Relaxed surfaces of S5Ga4O2Mg2Cl2 (P-3m1)

Miller indices refer to the conventional cell with roughly a = 3.5 Å, c = 51.6 Å. A slab's termination, or an adsorbate's site, needn't be the most stable one. Unless it was free, the lattice is the bulk crystal's, which may come from another functional.

A (0001) slab (4 Cl, 8 Ga, 4 Mg, 4 O and 10 S atoms), relaxed in r2SCAN+rVV10:
30
Lattice="3.5264 0 0 -1.7632 3.0539 0 0 0 63.0887" pbc="T T F"
Cl 1.763 1.018 7.087
Mg 0 0 8.478
O 0 2.036 9.471
Ga 0 2.036 11.256
S 1.763 1.018 12.317
Cl 0 2.036 15.527
Mg 0 0 16.917
O 1.763 1.018 17.909
Ga 1.763 1.018 19.694
S 0 2.036 20.754
S 1.763 1.018 23.999
Ga 0 2.036 25.071
S 0 2.036 27.256
Ga 0 0 28.809
S 1.763 1.018 29.962
S 0 2.036 33.127
Ga 0 0 34.279
S 1.763 1.018 35.833
Ga 1.763 1.018 38.018
S 0 2.036 39.09
S 1.763 1.018 42.335
Ga 0 2.036 43.395
O 0 2.036 45.18
Mg 0 0 46.172
Cl 1.763 1.018 47.562
S 0 2.036 50.772
Ga 1.763 1.018 51.833
O 1.763 1.018 53.617
Mg 0 0 54.611
Cl 0 2.036 56.002

A (0001) slab (4 Cl, 8 Ga, 4 Mg, 4 O and 10 S atoms), relaxed in r2SCAN+rVV10:
30
Lattice="3.5264 0 0 -1.7632 3.0539 0 0 0 63.0375" pbc="T T F"
S 0 2.036 7.17
Ga 0 0 8.323
S 1.763 1.018 9.876
Ga 1.763 1.018 12.06
S 0 2.036 13.132
S 1.763 1.018 16.357
Ga 0 2.036 17.416
O 0 2.036 19.201
Mg 0 0 20.192
Cl 1.763 1.018 21.581
S 0 2.036 24.753
Ga 1.763 1.018 25.812
O 1.763 1.018 27.596
Mg 0 0 28.588
Cl 0 2.036 29.977
Cl 1.763 1.018 33.061
Mg 0 0 34.45
O 0 2.036 35.441
Ga 0 2.036 37.225
S 1.763 1.018 38.285
Cl 0 2.036 41.457
Mg 0 0 42.845
O 1.763 1.018 43.837
Ga 1.763 1.018 45.621
S 0 2.036 46.681
S 1.763 1.018 49.906
Ga 0 2.036 50.977
S 0 2.036 53.162
Ga 0 0 54.715
S 1.763 1.018 55.867

A (0001) slab (8 Cl, 16 Ga, 8 Mg, 8 O and 20 S atoms), relaxed in r2SCAN+rVV10 with the first 30 atoms held:
60
Lattice="3.5264 0 0 -1.7632 3.0539 0 0 0 114.9696" pbc="T T F"
S 0 2.036 33.126
Ga 0 0 34.28
S 1.763 1.018 35.835
Ga 1.763 1.018 38.021
S 0 2.036 39.093
S 1.763 1.018 42.295
Ga 0 2.036 43.357
O 0 2.036 45.145
Mg 0 0 46.133
Cl 1.763 1.018 47.519
S 0 2.036 50.705
Ga 1.763 1.018 51.767
O 1.763 1.018 53.555
Mg 0 0 54.543
Cl 0 2.036 55.929
Cl 1.763 1.018 59.041
Mg 0 0 60.426
O 0 2.036 61.415
Ga 0 2.036 63.203
S 1.763 1.018 64.265
Cl 0 2.036 67.451
Mg 0 0 68.836
O 1.763 1.018 69.824
Ga 1.763 1.018 71.613
S 0 2.036 72.674
S 1.763 1.018 75.876
Ga 0 2.036 76.949
S 0 2.036 79.135
Ga 0 0 80.69
S 1.763 1.018 81.844
Cl 1.763 1.018 7.087
Mg 0 0 8.478
O 0 2.036 9.471
Ga 0 2.036 11.256
S 1.763 1.018 12.317
Cl 0 2.036 15.527
Mg 0 0 16.917
O 1.763 1.018 17.909
Ga 1.763 1.018 19.694
S 0 2.036 20.754
S 1.763 1.018 23.999
Ga 0 2.036 25.071
S 0 2.036 27.256
Ga 0 0 28.809
S 1.763 1.018 29.962
S 0 2.036 85.008
Ga 0 0 86.16
S 1.763 1.018 87.714
Ga 1.763 1.018 89.899
S 0 2.036 90.971
S 1.763 1.018 94.216
Ga 0 2.036 95.276
O 0 2.036 97.061
Mg 0 0 98.053
Cl 1.763 1.018 99.443
S 0 2.036 102.653
Ga 1.763 1.018 103.714
O 1.763 1.018 105.498
Mg 0 0 106.492
Cl 0 2.036 107.883
